Relaxed structures: Au on InGaP2(001)

The contact is strained to fit the semiconductor's face, in one or more orientations, and the learned potential PET-MAD chose the terminations. DFT then relaxed each cell, with the semiconductor's middle held.

A periodic cell with two interfaces (Au56Ga20In24P40), relaxed in r2SCAN:
140
Lattice="8.0041 0 0 0 8.0041 0 -1.9915 -2.0297 46.1028" pbc="T T T"
Ga 0 0 0
Ga 4.002 0 0
Ga 0 4.002 0
Ga 4.002 4.002 0
P 2.001 0 1.308
P 6.003 0 1.308
P 2.001 4.002 1.308
P 6.003 4.002 1.308
In 2.001 2.001 2.857
In 6.003 2.001 2.857
In 2.001 6.003 2.857
In 6.003 6.003 2.857
P 0 2.001 4.406
P 4.002 2.001 4.406
P 0 6.003 4.406
P 4.002 6.003 4.406
Ga 0 0 5.714
Ga 4.002 0 5.714
Ga 0 4.002 5.714
Ga 4.002 4.002 5.714
P 2.001 -0.003 7.021
P 6.003 -0.003 7.021
P 2.001 3.999 7.021
P 6.003 3.999 7.021
In 2.001 1.997 8.57
In 6.003 1.997 8.57
In 2.001 5.999 8.57
In 6.003 5.999 8.57
P 0 1.994 10.118
P 4.002 1.994 10.118
P 0 5.996 10.119
P 4.002 5.996 10.119
Ga 0 -0.008 11.427
Ga 4.002 -0.008 11.427
Ga 0 3.994 11.427
Ga 4.002 3.994 11.427
P 2.001 -0.012 12.738
P 6.003 -0.012 12.738
P 2.001 3.991 12.738
P 6.003 3.991 12.738
In 2 1.989 14.337
In 6.002 1.989 14.337
In 2 5.991 14.337
In 6.002 5.991 14.337
Au -0.001 1.984 16.261
Au 4.001 1.984 16.262
Au -0.001 5.986 16.261
Au 4.001 5.986 16.262
Au 2 -0.017 16.462
Au 6.003 -0.017 16.462
Au 2 3.985 16.462
Au 6.003 3.986 16.462
Au 0.004 -0.018 18.629
Au 4.006 -0.017 18.629
Au 2.005 1.983 18.591
Au 6.007 1.983 18.591
Au 0.004 3.985 18.629
Au 4.006 3.984 18.629
Au 2.005 5.985 18.591
Au 6.007 5.985 18.591
Au 2.007 -0.018 20.81
Au 6.009 -0.018 20.81
Au 0.006 1.983 20.825
Au 4.009 1.983 20.825
Au 2.007 3.984 20.81
Au 6.009 3.984 20.81
Au 0.006 5.985 20.825
Au 4.008 5.985 20.825
Au 0.008 -0.018 23.023
Au 4.01 -0.017 23.023
Au 2.009 1.984 23.032
Au 6.011 1.984 23.032
Au 0.008 3.985 23.023
Au 4.01 3.985 23.023
Au 2.009 5.986 23.032
Au 6.011 5.986 23.032
Au 2.011 -0.017 25.249
Au 6.013 -0.017 25.249
Au 0.01 1.984 25.233
Au 4.012 1.984 25.233
Au 2.011 3.985 25.249
Au 6.013 3.985 25.249
Au 0.01 5.986 25.233
Au 4.012 5.986 25.233
Au 2.011 1.985 27.441
Au 6.013 1.985 27.441
Au 2.011 5.987 27.441
Au 6.013 5.987 27.441
Au 0.01 -0.017 27.478
Au 4.012 -0.017 27.478
Au 0.01 3.985 27.478
Au 4.012 3.985 27.478
Au 2.011 -0.015 29.613
Au 6.013 -0.015 29.613
Au 2.011 3.987 29.613
Au 6.013 3.987 29.613
Au 0.01 1.985 29.82
Au 4.013 1.985 29.82
Au 0.011 5.987 29.82
Au 4.012 5.987 29.82
In 0.01 -0.016 31.747
In 4.012 -0.016 31.747
In 0.01 3.986 31.747
In 4.012 3.986 31.747
P 2.011 -0.02 33.35
P 6.013 -0.02 33.35
P 2.011 3.982 33.351
P 6.013 3.982 33.351
Ga 2.011 1.98 34.665
Ga 6.013 1.981 34.665
Ga 2.011 5.983 34.665
Ga 6.014 5.983 34.665
P 0.01 1.979 35.977
P 4.012 1.979 35.976
P 0.01 5.98 35.977
P 4.012 5.98 35.976
In 0.009 -0.023 37.527
In 4.012 -0.023 37.527
In 0.009 3.979 37.528
In 4.011 3.979 37.528
P 2.01 -0.028 39.078
P 6.012 -0.028 39.078
P 2.01 3.974 39.079
P 6.012 3.974 39.079
Ga 2.01 1.972 40.389
Ga 6.013 1.972 40.389
Ga 2.01 5.974 40.389
Ga 6.013 5.974 40.389
P 0.009 1.972 41.697
P 4.011 1.972 41.697
P 0.009 5.974 41.697
P 4.011 5.974 41.697
In 0.009 -0.029 43.246
In 4.011 -0.029 43.246
In 0.009 3.973 43.246
In 4.011 3.973 43.246
P 2.01 -0.029 44.795
P 6.013 -0.029 44.795
P 2.01 3.973 44.795
P 6.013 3.973 44.795

A periodic cell with two interfaces (Au69Ga30In31P60), relaxed in r2SCAN:
190
Lattice="8.0041 0 0 0 12.0061 0 2.0025 4.3077 42.0351" pbc="T T T"
Ga 0 0 0
Ga 4.002 0 0
Ga 0 4.002 0
Ga 4.002 4.002 0
Ga 0 8.004 0
Ga 4.002 8.004 0
P 2.001 4.002 1.308
P 6.003 4.002 1.308
P 2.001 8.004 1.308
P 6.003 8.004 1.308
P 2.001 12.006 1.308
P 6.003 12.006 1.308
In 2.001 2.001 2.857
In 6.003 2.001 2.857
In 2.001 6.003 2.857
In 6.003 6.003 2.857
In 2.001 10.005 2.857
In 6.003 10.005 2.857
P 4.002 2.001 4.406
P 8.004 2.001 4.406
P 4.002 6.003 4.406
P 8.004 6.003 4.406
P 4.002 10.005 4.406
P 8.004 10.005 4.406
Ga 4.002 4.002 5.714
Ga 8.004 4.002 5.714
Ga 4.002 8.004 5.714
Ga 8.004 8.004 5.714
Ga 4.002 12.006 5.714
Ga 8.004 12.006 5.714
P 2.001 4.001 7.018
P 6.003 4.001 7.017
P 2.001 7.996 7.018
P 6.003 7.996 7.017
P 2.001 12.002 7.029
P 6.003 12.002 7.028
In 2 2.006 8.573
In 6.002 2.006 8.571
In 2 5.997 8.575
In 6.002 5.997 8.573
In 2 9.99 8.573
In 6.002 9.99 8.572
P 4.002 2.012 10.121
P 8.002 2.012 10.121
P 4.002 5.992 10.123
P 8.002 5.992 10.123
P 4.002 9.974 10.121
P 8.002 9.974 10.121
Ga 4.002 11.996 11.396
Ga 8.003 11.996 11.396
Ga 4.002 4.006 11.452
Ga 8.003 4.006 11.452
Ga 4.002 7.977 11.451
Ga 8.003 7.977 11.451
P 2.001 11.993 12.683
P 6.003 11.994 12.687
P 2 4.019 12.771
P 6.002 4.02 12.775
P 2 7.956 12.768
P 6.002 7.958 12.773
In 1.999 1.971 14.285
In 6.002 1.972 14.29
In 1.999 10.005 14.278
In 6.002 10.006 14.284
In 1.999 5.987 14.437
In 6.001 5.988 14.441
Au 3.999 4.563 15.965
Au 8.003 4.563 15.965
Au 3.999 7.37 15.976
Au 8.003 7.37 15.976
Au 3.997 10.348 16.061
Au 8.006 10.349 16.061
Au 3.998 13.6 16.062
Au 8.005 13.599 16.062
Au 2 11.976 17.389
Au 6.001 11.972 17.357
Au 1.999 3.046 17.459
Au 6.001 3.047 17.454
Au 1.999 8.887 17.455
Au 6.001 8.89 17.45
Au 1.999 5.966 17.558
Au 6.001 5.966 17.556
Au 3.997 4.433 19.019
Au 8.004 4.434 19.019
Au 4 7.5 19.023
Au 8.002 7.5 19.023
Au 3.999 10.491 18.954
Au 8.002 10.491 18.954
Au 4.002 13.445 18.954
Au 8 13.445 18.954
Au 1.998 11.972 20.438
Au 6.001 11.97 20.418
Au 1.999 2.932 20.457
Au 6.001 2.927 20.455
Au 1.999 5.965 20.482
Au 6.001 5.962 20.469
Au 1.999 9 20.453
Au 6.001 9.008 20.455
Au 4.009 4.461 21.943
Au 7.993 4.461 21.943
Au 4.009 7.465 21.942
Au 7.992 7.465 21.942
Au 3.999 10.473 21.927
Au 8.002 10.472 21.927
Au 3.999 13.472 21.929
Au 8.003 13.472 21.929
Au 1.999 2.973 23.404
Au 6.001 2.955 23.413
Au 1.999 5.969 23.411
Au 6.001 5.971 23.415
Au 1.999 8.95 23.394
Au 6.001 8.96 23.404
Au 1.999 11.968 23.4
Au 6.001 11.985 23.388
Au 3.998 4.461 24.941
Au 8.005 4.461 24.941
Au 4.011 10.482 24.885
Au 7.99 10.482 24.886
Au 3.976 13.419 24.948
Au 8.027 13.419 24.949
Au 3.996 7.518 24.954
Au 8.007 7.518 24.953
Au 2 2.96 26.284
Au 6.001 2.979 26.284
Au 2 5.984 26.269
Au 6.002 5.968 26.272
Au 1.999 8.981 26.34
Au 6.001 8.941 26.357
Au 2 11.922 26.38
In 6.001 11.973 26.432
Au 3.988 10.307 27.916
Au 8.015 10.304 27.916
Au 4.002 6.285 28.083
Au 8.002 6.285 28.083
Au 4 14.431 28.069
Au 8.004 14.43 28.068
P 6.002 10.325 29.23
P 2 6.313 29.336
P 6.002 6.31 29.341
P 1.999 10.323 29.258
P 1.999 14.34 29.329
P 6.002 14.338 29.332
Ga 2.001 4.316 30.641
Ga 6.003 4.319 30.649
Ga 2.001 8.348 30.589
Ga 6.003 8.344 30.589
Ga 2 12.303 30.582
Ga 6.003 12.302 30.588
P 4.001 4.317 31.938
P 8.006 4.317 31.938
P 4.003 8.328 31.898
P 8.003 8.328 31.898
P 4.001 12.313 31.894
P 8.005 12.313 31.894
In 4.005 6.331 33.463
In 8.003 6.331 33.463
In 4.003 10.321 33.459
In 8.004 10.321 33.459
In 4.003 14.306 33.463
In 8.004 14.306 33.463
P 2.002 6.315 35.011
P 6.004 6.314 35.014
P 2.002 10.312 35.009
P 6.004 10.313 35.01
P 2.002 14.31 35.012
P 6.004 14.31 35.012
Ga 2.003 4.308 36.322
Ga 6.005 4.308 36.322
Ga 2.003 8.31 36.322
Ga 6.005 8.31 36.322
Ga 2.003 12.312 36.322
Ga 6.005 12.312 36.322
P 4.004 4.308 37.629
P 8.006 4.308 37.629
P 4.004 8.31 37.629
P 8.006 8.31 37.629
P 4.004 12.312 37.629
P 8.006 12.312 37.629
In 4.004 6.309 39.178
In 8.006 6.309 39.178
In 4.004 10.311 39.178
In 8.006 10.311 39.178
In 4.004 14.313 39.178
In 8.006 14.313 39.178
P 2.003 6.309 40.727
P 6.005 6.309 40.727
P 2.003 10.311 40.727
P 6.005 10.311 40.727
P 2.003 14.313 40.727
P 6.005 14.313 40.727

A periodic cell with two interfaces (Au70Ga25In29P50), relaxed in r2SCAN:
174
Lattice="4.002 8.0041 0 -8.0041 4.002 0 -2.9678 1.3449 45.9064" pbc="T T T"
Ga 0 0 0
Ga -4.002 4.002 0
Ga 0 4.002 0
Ga -4.002 8.004 0
Ga 0 8.004 0
P -6.003 4.002 1.308
P -2.001 4.002 1.308
P -6.003 8.004 1.308
P -2.001 8.004 1.308
P 2.001 8.004 1.308
In -2.001 2.001 2.857
In -6.003 6.003 2.857
In -2.001 6.003 2.857
In 2.001 6.003 2.857
In -2.001 10.005 2.857
P -4.002 2.001 4.406
P 0 2.001 4.406
P -4.002 6.003 4.406
P 0 6.003 4.406
P -4.002 10.005 4.406
Ga -8.004 4.002 5.714
Ga -4.002 4.002 5.714
Ga 0 4.002 5.714
Ga -4.002 8.004 5.714
Ga 0 8.004 5.714
P -6.002 3.998 7.026
P -2 3.997 7.014
P -6.007 7.996 7.019
P -1.996 8.012 7.016
P 2.003 8 7.018
In -1.995 6.004 8.55
In -2.002 1.996 8.566
In -6.019 5.998 8.578
In 2.005 5.996 8.564
In -1.976 10.004 8.584
P -3.976 1.998 10.147
P -0.02 1.992 10.131
P -3.994 5.999 10.093
P -0.002 6.019 10.103
P -3.993 9.969 10.104
Ga -3.96 4.028 11.414
Ga -0.006 4.028 11.402
Ga -3.973 7.969 11.422
Ga -4.024 11.961 11.397
Ga 0.019 7.991 11.451
P -6 4.001 12.651
P -1.976 4.114 12.745
P -5.989 8.044 12.678
P 2.016 7.863 12.758
P -1.991 7.998 12.755
In -1.982 1.983 14.131
Au -1.839 6.065 14.15
In -6.271 6.056 14.154
Au -6.056 9.918 14.181
In -2.144 10.047 14.284
Au -0.003 4.569 15.948
Au -3.928 2.051 16.043
In 0.456 7.33 15.986
Au -8.153 5.749 16.139
Au -4.099 10.813 16.093
Au -5.625 4.397 16.235
In -2.871 4.715 16.246
Au -2.418 7.821 16.241
Au -5.242 8.111 16.206
Au 2.024 8.417 18.153
Au -1.544 3.167 18.337
Au -4.016 6.417 18.314
Au -1.223 5.954 18.44
Au -6.759 6.849 18.424
Au -3.582 9.224 18.446
Au -6.416 9.674 18.391
Au -7.224 4.034 18.536
Au -0.779 8.756 18.465
Au -4.359 3.559 18.573
Au -3.161 1.973 20.607
Au 0.005 4.381 20.617
Au -2.793 4.803 20.639
Au -5.592 5.229 20.639
Au -8.416 5.6 20.623
Au 0.414 7.189 20.594
Au -2.409 7.597 20.614
Au -5.2 8.005 20.623
Au -4.815 10.8 20.612
Au -2.001 10.399 20.657
Au -1.614 3.191 22.816
Au -4.41 3.591 22.823
Au -7.205 4.001 22.821
Au -1.202 5.99 22.8
Au -4.011 6.398 22.829
Au -6.82 6.805 22.824
Au 2.003 8.387 22.796
Au -0.799 8.791 22.787
Au -3.61 9.197 22.827
Au -6.411 9.6 22.808
Au -3.21 1.984 24.993
Au -0.036 4.377 25.014
Au -2.827 4.787 25.005
Au -5.63 5.191 25.02
Au -8.421 5.585 25.022
Au 0.378 7.198 24.976
Au -2.419 7.587 24.984
Au -5.236 7.98 25.013
Au -2.011 10.395 25.008
Au -4.815 10.803 25.005
Au -3.618 9.162 27.131
Au -6.48 9.581 27.12
Au -1.674 3.162 27.244
Au -4.426 3.576 27.224
Au -7.203 4.006 27.245
Au -1.281 5.982 27.19
Au -4.062 6.343 27.22
Au 1.971 8.4 27.2
Au -0.816 8.767 27.181
Au -6.895 6.741 27.253
Au -5.299 8.032 29.271
Au -4.821 10.709 29.268
Au 0.399 7.201 29.401
Au -2.507 7.523 29.449
Au -8.069 8.45 29.364
Au -2.059 10.279 29.369
Au -3.289 1.957 29.553
Au -2.837 4.754 29.562
Au -5.624 5.201 29.641
Au -8.493 5.514 29.642
In -1.051 3.346 31.617
In -4.922 3.356 31.587
In -5.014 7.036 31.703
Au -1.006 7.365 31.72
In -4.961 11.7 31.723
P -2.938 7.329 33.104
P 0.946 7.373 33.09
P -2.994 3.349 33.229
P -7.036 7.348 33.208
P -2.925 11.358 33.201
Ga -2.998 9.32 34.449
Ga -6.967 9.395 34.447
Ga -6.977 5.35 34.527
Ga -2.955 5.389 34.487
Ga 0.992 9.309 34.483
P -9.001 5.333 35.788
P -4.959 5.364 35.796
P -0.954 5.359 35.778
P -1.003 9.339 35.779
P -4.981 9.355 35.77
In -4.973 3.344 37.326
In -0.972 7.349 37.341
In -8.976 7.351 37.323
In -4.978 7.364 37.339
In -4.971 11.344 37.34
P -2.971 3.346 38.88
P -6.979 7.349 38.884
P -2.974 7.35 38.888
P -6.973 11.349 38.888
P -2.967 11.35 38.885
Ga -6.97 5.347 40.193
Ga -2.968 5.347 40.193
Ga -6.97 9.349 40.193
Ga -2.968 9.349 40.193
Ga 1.034 9.349 40.193
P -8.971 5.347 41.501
P -4.969 5.347 41.501
P -0.967 5.347 41.501
P -4.969 9.349 41.501
P -0.967 9.349 41.501
In -4.969 3.346 43.05
In -8.971 7.348 43.05
In -4.969 7.348 43.05
In -0.967 7.348 43.05
In -4.969 11.35 43.05
P -2.968 3.346 44.599
P -6.97 7.348 44.599
P -2.968 7.348 44.599
P -6.97 11.35 44.599
P -2.968 11.35 44.599

A periodic cell with two interfaces (Au64Ga25In30P50), relaxed in r2SCAN:
169
Lattice="4.002 8.0041 0 -8.0041 4.002 0 -3.8899 -2.8053 45.0486" pbc="T T T"
Ga 0 0 0
Ga -4.002 4.002 0
Ga 0 4.002 0
Ga -4.002 8.004 0
Ga 0 8.004 0
P -6.003 4.002 1.308
P -2.001 4.002 1.308
P -6.003 8.004 1.308
P -2.001 8.004 1.308
P 2.001 8.004 1.308
In -2.001 2.001 2.857
In -6.003 6.003 2.857
In -2.001 6.003 2.857
In 2.001 6.003 2.857
In -2.001 10.005 2.857
P -4.002 2.001 4.406
P 0 2.001 4.406
P -4.002 6.003 4.406
P 0 6.003 4.406
P -4.002 10.005 4.406
Ga -8.004 4.002 5.714
Ga -4.002 4.002 5.714
Ga 0 4.002 5.714
Ga -4.002 8.004 5.714
Ga 0 8.004 5.714
P -6 3.988 7.024
P -2.002 4.007 7.022
P -6.004 8.008 7.019
P -2.001 8.011 7.023
P 2.003 7.992 7.015
In -2.005 1.991 8.553
In -5.997 5.998 8.556
In -1.995 6.012 8.575
In 2.015 6.001 8.585
In -2.01 9.998 8.6
P -3.985 1.996 10.127
P 0 1.955 10.089
P -4.007 6.047 10.115
P 0.009 6 10.122
P -4.007 9.977 10.172
Ga 0.032 3.948 11.367
Ga -8.026 3.99 11.447
Ga -3.981 4.042 11.37
Ga -0.044 7.998 11.443
Ga -4.017 7.991 11.529
P -1.967 4.079 12.63
P -5.969 3.981 12.704
P -2.024 -0.035 12.818
P -6.068 8.048 12.784
P -1.977 8.021 12.829
In -2.337 2.152 14.186
Au 1.488 5.962 14.205
In -6.089 5.99 14.282
In -1.416 5.963 14.293
In -5.924 2.063 14.423
Au -8.418 3.884 14.911
Au -3.957 3.028 16.221
Au 0.198 4.554 16.263
Au -3.821 9.701 16.508
Au -1.084 2.022 16.603
Au -2.762 5.777 16.585
Au -5.194 7.215 16.553
In 1.31 7.237 16.622
Au -6.411 4.584 16.652
Au -1.29 8.4 16.666
Au -1.898 3.88 18.502
Au -5.897 9.233 18.517
Au -3.236 1.234 18.575
Au -5.885 2.562 18.593
Au -8.56 3.863 18.57
Au -4.547 5.133 18.641
Au -0.613 6.498 18.644
Au -7.238 6.635 18.614
Au -3.287 7.851 18.652
Au -2.555 -0.807 20.595
Au -5.266 0.564 20.606
Au -7.924 1.885 20.599
Au -1.249 1.877 20.566
Au -3.88 3.175 20.608
Au -6.588 4.572 20.59
Au 0.109 4.57 20.602
Au -2.59 5.852 20.61
Au -5.262 7.207 20.614
Au -3.248 1.186 22.569
Au -5.927 2.579 22.572
Au -8.566 3.894 22.583
Au -1.894 3.862 22.574
Au -4.571 5.201 22.583
Au -7.269 6.549 22.583
Au -0.584 6.552 22.572
Au -3.255 7.875 22.584
Au -5.904 9.207 22.596
Au -5.259 0.583 24.539
Au -2.57 5.856 24.537
Au -2.587 -0.785 24.559
Au -1.287 1.847 24.566
Au -7.899 1.904 24.554
Au -3.908 3.195 24.584
Au 0.08 4.528 24.56
Au -6.544 4.587 24.577
Au -5.245 7.185 24.575
Au -5.914 9.212 26.441
Au -0.677 6.531 26.53
Au -3.15 7.91 26.536
Au -3.32 1.156 26.586
Au -5.961 2.643 26.579
Au -1.865 3.792 26.57
Au -8.548 3.931 26.58
Au -4.487 5.245 26.576
Au -7.301 6.499 26.591
Au -2.743 -0.974 28.401
Au -5.095 7.377 28.39
Au -3.899 3.204 28.497
Au -8.017 2.015 28.628
Au 0.181 4.416 28.642
Au -5.421 0.803 28.721
Au -2.412 5.632 28.725
Au -1.324 1.57 28.805
Au -6.484 4.835 28.793
In -5.885 2.924 30.621
In -1.898 3.485 30.619
In -9.744 3.568 30.768
In -6.041 6.807 30.779
In -1.883 7.213 30.826
P -3.813 -0.78 32.304
P -7.815 3.182 32.336
P -3.891 3.209 32.255
P -7.97 7.231 32.336
P -3.965 7.189 32.298
Ga -7.938 1.178 33.628
Ga -3.873 1.22 33.599
Ga -7.893 5.207 33.643
Ga -3.906 5.19 33.601
Ga 0.158 5.23 33.631
P -5.895 1.199 34.893
P -1.891 1.197 34.936
P -5.89 5.211 34.935
P -1.885 5.208 34.895
P -5.891 9.206 34.971
In -5.891 -0.798 36.455
In -9.896 3.212 36.5
In -5.897 3.19 36.465
In -1.884 3.217 36.466
In -5.889 7.195 36.5
P -3.902 -0.804 38.029
P -7.887 3.199 38.032
P -3.891 3.199 38.018
P -7.898 7.201 38.033
P -3.878 7.201 38.029
Ga -7.892 1.197 39.335
Ga -3.89 1.197 39.335
Ga -7.892 5.199 39.335
Ga -3.89 5.199 39.335
Ga 0.112 5.199 39.335
P -9.893 1.197 40.643
P -5.891 1.197 40.643
P -1.889 1.197 40.643
P -5.891 5.199 40.643
P -1.889 5.199 40.643
In -5.891 -0.804 42.192
In -9.893 3.198 42.192
In -5.891 3.198 42.192
In -1.889 3.198 42.192
In -5.891 7.2 42.192
P -3.89 -0.804 43.741
P -7.892 3.198 43.741
P -3.89 3.198 43.741
P -7.892 7.2 43.741
P -3.89 7.2 43.741
